Relaxed crystal structures

Li2Pd5Te (I4/mmm), relaxed in r2SCAN:
{"group": "I4/mmm", "cell": {"a": 5.747, "c": 7.301}, "sites": [["Li", "4c", 0, 0.5, 0], ["Pd", "2a", 0, 0, 0], ["Pd", "8f", 0.25, 0.25, 0.25], ["Te", "2b", 0, 0, 0.5]]}

LiPd6Te (I4/mmm), relaxed in r2SCAN:
{"group": "I4/mmm", "cell": {"a": 4.103, "c": 14.56}, "sites": [["Li", "2a", 0, 0, 0], ["Pd", "4e", 0, 0, 0.2528], ["Pd", "8g", 0, 0.5, 0.1208], ["Te", "2b", 0, 0, 0.5]]}

Mg2Pd5Te (Pbam), relaxed in r2SCAN:
{"group": "Pbam", "cell": {"a": 5.631, "b": 11.002, "c": 4.186}, "sites": [["Mg", "4g", 0.1789, 0.1435, 0], ["Pd", "2b", 0, 0, 0.5], ["Pd", "4g", 0.208, 0.386, 0], ["Pd", "4h", 0.0625, 0.746, 0.5], ["Te", "2d", 0, 0.5, 0.5]]}

Pd8TlTe2 (C2/m), relaxed in r2SCAN:
{"group": "C2/m", "cell": {"a": 15.334, "b": 4.132, "c": 6.376, "beta": 109.28}, "sites": [["Pd", "4i", 0.0864, 0, 0.4593], ["Pd", "4i", 0.1796, 0, 0.9333], ["Pd", "4i", 0.3579, 0, 0.7945], ["Pd", "4i", 0.4631, 0, 0.261], ["Tl", "2a", 0, 0, 0], ["Te", "4i", 0.3067, 0, 0.3383]]}

ScPd5Te (P4/mmm), relaxed in r2SCAN:
{"group": "P4/mmm", "cell": {"a": 4.068, "c": 7.378}, "sites": [["Sc", "1a", 0, 0, 0], ["Pd", "1c", 0.5, 0.5, 0], ["Pd", "4i", 0, 0.5, 0.2601], ["Te", "1d", 0.5, 0.5, 0.5]]}

Pd6Te (R-3m), relaxed in r2SCAN:
{"group": "R-3m", "cell": {"a": 4.487, "c": 19.151}, "sites": [["Pd", "6c", 0, 0, 0.1403], ["Pd", "6c", 0, 0, 0.2876], ["Pd", "6c", 0, 0, 0.4327], ["Te", "3a", 0, 0, 0]]}

Pd13Te2 (P-1), relaxed in r2SCAN:
{"group": "P-1", "cell": {"a": 6.242, "b": 6.271, "c": 6.944, "alpha": 68.3, "beta": 70.37, "gamma": 84.01}, "sites": [["Pd", "1a", 0, 0, 0], ["Pd", "2i", 0.0667, 0.7405, 0.3961], ["Pd", "2i", 0.195, 0.2077, 0.1926], ["Pd", "2i", 0.267, 0.9343, 0.5961], ["Pd", "2i", 0.3331, 0.6678, 0.9961], ["Pd", "2i", 0.3992, 0.396, 0.391], ["Pd", "2i", 0.4693, 0.1277, 0.8009], ["Te", "2i", 0.1642, 0.4625, 0.7614]]}

Pd6Au3Te (P21/m), relaxed in r2SCAN:
{"group": "P2_1/m", "cell": {"a": 8.848, "b": 4.081, "c": 9.16, "beta": 93.87}, "sites": [["Pd", "2e", 0.0442, 0.25, 0.4011], ["Pd", "2e", 0.2546, 0.25, 0.0012], ["Pd", "2e", 0.3374, 0.25, 0.3104], ["Pd", "2e", 0.4531, 0.25, 0.5955], ["Pd", "2e", 0.636, 0.25, 0.1915], ["Pd", "2e", 0.864, 0.25, 0.7959], ["Au", "2e", 0.1577, 0.25, 0.6999], ["Au", "2e", 0.7517, 0.25, 0.4975], ["Au", "2e", 0.9455, 0.25, 0.1], ["Te", "2e", 0.5809, 0.25, 0.8609]]}

Pd7Te3 (C2/m), relaxed in r2SCAN:
{"group": "C2/m", "cell": {"a": 15.413, "b": 4.371, "c": 5.635, "beta": 109.27}, "sites": [["Pd", "2a", 0, 0, 0], ["Pd", "4i", 0.1862, 0, 0.6481], ["Pd", "4i", 0.3792, 0, 0.7132], ["Pd", "4i", 0.4308, 0, 0.2435], ["Te", "2c", 0, 0, 0.5], ["Te", "4i", 0.1932, 0, 0.1603]]}
